Relaxed structures: Fm-3m TiC(100) on P42/mnm TaO2(110)

10 cells of TiC(100) on 5 of TaO2(110), with [01-3] along [1-10]; the film is strained by +4.3% and +2.3% in the plane and −1.3% along its normal. The learned potential PET-MAD placed the film on the substrate, for up to three pairs of terminations. DFT then relaxed up to 6 Å on each side of the interface, with the rest of the substrate held and the rest of the film rigid, and the same atoms of each slab alone.

The interface (60 C, 80 O, 40 Ta and 60 Ti atoms), relaxed in r2SCAN+rVV10:
240
Lattice="0 6.9976 0 -14.267 0 0 0 0 38.4" pbc="T T F"
O -14.262 0.004 6.575
O -11.408 0.004 6.575
O -8.555 0.004 6.575
O -5.702 0.004 6.575
O -2.848 0.004 6.575
O -12.834 2.078 7.708
O -9.981 2.078 7.708
O -7.127 2.078 7.708
O -4.274 2.078 7.708
O -1.42 2.078 7.708
O -12.835 4.9 7.689
O -9.981 4.9 7.689
O -7.128 4.9 7.689
O -4.274 4.9 7.689
O -1.421 4.9 7.689
Ta -12.834 6.985 7.829
Ta -9.981 6.985 7.829
Ta -7.128 6.985 7.829
Ta -4.274 6.985 7.829
Ta -1.421 6.985 7.829
Ta -14.256 3.491 8.147
Ta -11.402 3.491 8.147
Ta -8.549 3.491 8.147
Ta -5.696 3.491 8.147
Ta -2.842 3.491 8.147
O -14.264 6.989 9.318
O -11.411 6.989 9.318
O -8.557 6.989 9.318
O -5.704 6.989 9.318
O -2.851 6.989 9.318
O -11.414 3.501 9.994
O -8.561 3.501 9.994
O -5.707 3.501 9.994
O -2.854 3.501 9.994
O -0.001 3.501 9.994
O -12.844 1.504 11.396
O -9.991 1.504 11.396
O -7.137 1.504 11.396
O -4.284 1.504 11.396
O -1.43 1.504 11.396
O -12.841 5.492 11.4
O -9.987 5.492 11.4
O -7.134 5.492 11.4
O -4.28 5.492 11.4
O -1.427 5.492 11.4
Ta -12.838 3.498 11.537
Ta -9.985 3.498 11.537
Ta -7.132 3.498 11.537
Ta -4.278 3.498 11.537
Ta -1.425 3.498 11.537
Ta -11.414 6.996 11.457
Ta -8.56 6.996 11.457
Ta -5.707 6.996 11.457
Ta -2.853 6.996 11.457
Ta 0 6.996 11.457
O -11.414 3.499 12.986
O -8.56 3.499 12.986
O -5.707 3.499 12.986
O -2.853 3.499 12.986
O 0 3.499 12.986
O -11.414 0 13.482
O -8.56 0 13.482
O -5.707 0 13.482
O -2.853 0 13.482
O 0 0 13.482
O -1.479 5.014 14.652
O -10.046 2.008 14.793
O -7.106 1.97 14.835
O -4.376 5.003 14.809
Ta -12.87 0.042 14.945
O -4.305 1.962 14.883
O -9.989 5.032 14.905
Ta -9.854 0.035 14.98
O -12.907 2.147 15.026
Ta -8.611 3.493 15.029
Ta -5.659 3.467 15.037
Ta -2.895 3.509 15.013
O -12.813 5.007 14.977
O -7.154 5.001 14.958
Ta -1.611 6.905 15.048
Ta -6.877 6.989 15.084
Ta -4.245 6.964 15.062
O -1.509 1.926 15.161
Ta -11.345 3.532 15.21
Ta -0.135 3.609 15.154
O -11.373 0.088 16.124
O -0.019 0.061 16.135
O -8.481 0.097 16.235
O -2.84 6.6 16.569
O -5.603 6.982 16.605
O -8.392 3.183 16.849
O -5.883 3.455 16.872
O -3.294 3.422 16.992
O -0.317 4.483 16.995
O -11.216 3.449 17.051
Ta -1.447 2.795 17.308
O -9.747 5.782 18.076
O -12.955 6.282 18.078
O -1.398 0.996 18.188
Ta -7.164 3.412 18.329
O -7.114 1.117 18.397
O -11.996 1.424 18.402
O -13.947 2.75 18.379
O -6.986 5.369 18.363
Ta -11.261 6.621 18.909
O -3.728 0.965 19.023
Ta -10.751 2.903 19.002
Ta -13.737 4.584 18.967
O -4.229 5.234 18.983
Ta -2.477 6.327 18.959
Ta -8.373 6.761 19.017
Ta -5.595 6.825 18.962
Ta -13.831 0.97 19.133
O -9.825 1.1 19.112
Ta -3.68 3.075 19.085
O -1.825 4.078 19.053
O -5.574 2.777 19.23
O -8.919 3.469 19.21
O -11.748 4.64 19.224
O -0.554 6.178 19.32
C -12.325 0.127 20.836
C -9.372 5.879 20.968
C -5.277 0.169 21.077
C -0.78 1.55 21.056
C -10.902 2.934 21.126
C -3.67 3.045 21.148
C -13.758 4.336 21.103
C -2.413 5.898 21.094
Ti -3.096 0.927 21.237
C -6.624 4.381 21.232
Ti -10.003 0.938 21.335
C -7.987 1.581 21.252
Ti -5.976 2.334 21.275
Ti -1.56 3.62 21.253
Ti -8.648 3.709 21.251
Ti -11.586 5.04 21.3
Ti -4.506 5.12 21.277
Ti -12.987 2.291 21.389
Ti -0.278 6.42 21.357
Ti -7.269 6.471 21.436
C -10.146 0.888 23.348
C -3.048 0.905 23.311
C -5.864 2.297 23.336
Ti -3.733 2.992 23.345
C -8.744 3.705 23.342
C -1.597 3.677 23.298
C -11.578 5.094 23.331
C -4.454 5.108 23.321
Ti -2.37 5.807 23.334
Ti -12.282 0.169 23.393
Ti -5.167 0.219 23.382
Ti -7.997 1.604 23.413
Ti -0.884 1.57 23.364
C -13.006 2.275 23.356
Ti -10.831 2.998 23.381
Ti -13.752 4.392 23.388
Ti -6.594 4.384 23.401
Ti -9.443 5.788 23.391
C -7.295 6.494 23.419
C -0.181 6.481 23.359
C -12.299 0.19 25.45
C -5.157 0.203 25.47
Ti -10.154 0.897 25.5
Ti -3.028 0.894 25.475
C -8.021 1.594 25.488
C -0.888 1.587 25.457
Ti -13.014 2.288 25.503
Ti -5.862 2.3 25.5
C -10.877 2.99 25.47
C -3.731 3.002 25.467
Ti -8.726 3.694 25.498
Ti -1.61 3.69 25.477
C -13.732 4.383 25.461
C -6.587 4.388 25.484
Ti -11.584 5.085 25.491
Ti -4.441 5.091 25.483
C -9.449 5.791 25.467
C -2.317 5.79 25.458
Ti -7.301 6.494 25.515
Ti -0.193 6.486 25.494
Ti -12.299 0.194 27.611
Ti -5.165 0.194 27.611
C -10.157 0.892 27.618
C -3.023 0.892 27.618
Ti -8.019 1.593 27.611
Ti -0.885 1.593 27.611
C -13.01 2.291 27.618
C -5.877 2.291 27.618
Ti -10.872 2.993 27.611
Ti -3.739 2.993 27.611
C -8.73 3.691 27.618
C -1.597 3.691 27.618
Ti -13.726 4.392 27.611
Ti -6.592 4.392 27.611
C -11.584 5.09 27.618
C -4.45 5.09 27.618
Ti -9.445 5.792 27.611
Ti -2.312 5.792 27.611
C -7.303 6.49 27.618
C -0.17 6.49 27.618
C -12.3 0.192 29.744
C -5.167 0.192 29.744
Ti -10.157 0.894 29.733
Ti -3.023 0.894 29.733
C -8.02 1.592 29.744
C -0.887 1.592 29.744
Ti -13.01 2.294 29.733
Ti -5.877 2.294 29.733
C -10.874 2.991 29.744
C -3.74 2.991 29.744
Ti -8.73 3.693 29.733
Ti -1.597 3.693 29.733
C -13.727 4.391 29.744
C -6.593 4.391 29.744
Ti -11.584 5.093 29.733
Ti -4.45 5.093 29.733
C -9.447 5.79 29.744
C -2.313 5.79 29.744
Ti -7.303 6.492 29.733
Ti -0.17 6.492 29.733
Ti -12.298 0.194 31.789
Ti -5.164 0.194 31.789
Ti -8.018 1.593 31.789
Ti -0.884 1.593 31.789
Ti -10.871 2.993 31.789
Ti -3.738 2.993 31.789
Ti -13.725 4.392 31.789
Ti -6.591 4.392 31.789
Ti -9.444 5.792 31.789
Ti -2.311 5.792 31.789
C -10.158 0.893 31.878
C -3.024 0.893 31.878
C -13.011 2.293 31.878
C -5.878 2.293 31.878
C -8.731 3.692 31.878
C -1.598 3.692 31.878
C -11.585 5.092 31.878
C -4.451 5.092 31.878
C -7.304 6.491 31.878
C -0.171 6.491 31.878

The strained slab of Fm-3m TiC(100) alone (60 C and 60 Ti atoms), relaxed in r2SCAN+rVV10:
120
Lattice="0 6.9976 0 -14.267 0 0 0 0 24" pbc="T T F"
C -12.461 0.272 6.67
C -5.327 0.272 6.67
C -8.181 1.671 6.67
C -1.047 1.672 6.67
C -11.035 3.071 6.67
C -3.901 3.071 6.67
C -13.888 4.471 6.67
C -6.755 4.471 6.67
C -9.608 5.87 6.67
C -2.474 5.87 6.67
Ti -10.32 0.973 6.756
Ti -3.186 0.973 6.756
Ti -13.172 2.372 6.756
Ti -6.04 2.372 6.756
Ti -8.892 3.772 6.756
Ti -1.759 3.772 6.756
Ti -11.746 5.171 6.756
Ti -4.612 5.171 6.756
Ti -7.466 6.571 6.756
Ti -0.332 6.571 6.756
Ti -12.46 0.273 8.813
Ti -5.326 0.273 8.813
C -10.32 0.972 8.795
C -3.186 0.972 8.795
Ti -8.18 1.672 8.813
Ti -1.046 1.672 8.813
C -13.173 2.372 8.795
C -6.04 2.372 8.795
Ti -11.033 3.072 8.813
Ti -3.9 3.072 8.813
C -8.893 3.771 8.795
C -1.759 3.771 8.795
Ti -13.886 4.471 8.813
Ti -6.753 4.471 8.813
C -11.746 5.171 8.795
C -4.613 5.171 8.795
Ti -9.607 5.871 8.813
Ti -2.473 5.871 8.813
C -7.466 6.57 8.795
C -0.333 6.57 8.795
C -12.46 0.272 10.926
C -5.326 0.272 10.926
Ti -10.319 0.973 10.938
Ti -3.186 0.973 10.938
C -8.18 1.671 10.926
C -1.046 1.671 10.926
Ti -13.173 2.372 10.938
Ti -6.039 2.372 10.937
C -11.033 3.071 10.926
C -3.9 3.071 10.926
Ti -8.893 3.772 10.938
Ti -1.759 3.772 10.937
C -13.886 4.47 10.926
C -6.753 4.47 10.926
Ti -11.746 5.171 10.938
Ti -4.612 5.171 10.938
C -9.606 5.87 10.926
C -2.473 5.87 10.926
Ti -7.466 6.571 10.938
Ti -0.332 6.571 10.938
Ti -12.46 0.273 13.066
Ti -5.327 0.273 13.066
C -10.318 0.971 13.073
C -3.184 0.971 13.073
Ti -8.18 1.673 13.066
Ti -1.046 1.673 13.066
C -13.171 2.37 13.073
C -6.038 2.37 13.073
Ti -11.033 3.072 13.066
Ti -3.9 3.072 13.066
C -8.891 3.77 13.073
C -1.758 3.77 13.073
Ti -13.887 4.471 13.066
Ti -6.753 4.471 13.066
C -11.745 5.169 13.073
C -4.611 5.169 13.073
Ti -9.607 5.871 13.066
Ti -2.473 5.871 13.066
C -7.465 6.569 13.073
C -0.331 6.569 13.073
C -12.461 0.271 15.199
C -5.328 0.271 15.199
Ti -10.318 0.973 15.188
Ti -3.184 0.973 15.188
C -8.181 1.671 15.199
C -1.048 1.671 15.199
Ti -13.171 2.373 15.188
Ti -6.038 2.373 15.188
C -11.035 3.07 15.199
C -3.901 3.07 15.199
Ti -8.891 3.772 15.188
Ti -1.758 3.772 15.188
C -13.888 4.47 15.199
C -6.755 4.47 15.199
Ti -11.745 5.172 15.188
Ti -4.611 5.172 15.188
C -9.608 5.869 15.199
C -2.475 5.869 15.199
Ti -7.465 6.571 15.188
Ti -0.331 6.571 15.188
Ti -12.459 0.273 17.244
Ti -5.326 0.273 17.244
Ti -8.179 1.672 17.244
Ti -1.046 1.672 17.244
Ti -11.032 3.072 17.244
Ti -3.899 3.072 17.244
Ti -13.886 4.471 17.244
Ti -6.752 4.471 17.244
Ti -9.606 5.871 17.244
Ti -2.472 5.871 17.244
C -10.319 0.972 17.334
C -3.186 0.972 17.334
C -13.172 2.372 17.334
C -6.039 2.372 17.334
C -8.892 3.771 17.334
C -1.759 3.771 17.334
C -11.746 5.171 17.334
C -4.612 5.171 17.334
C -7.466 6.57 17.334
C -0.332 6.57 17.334
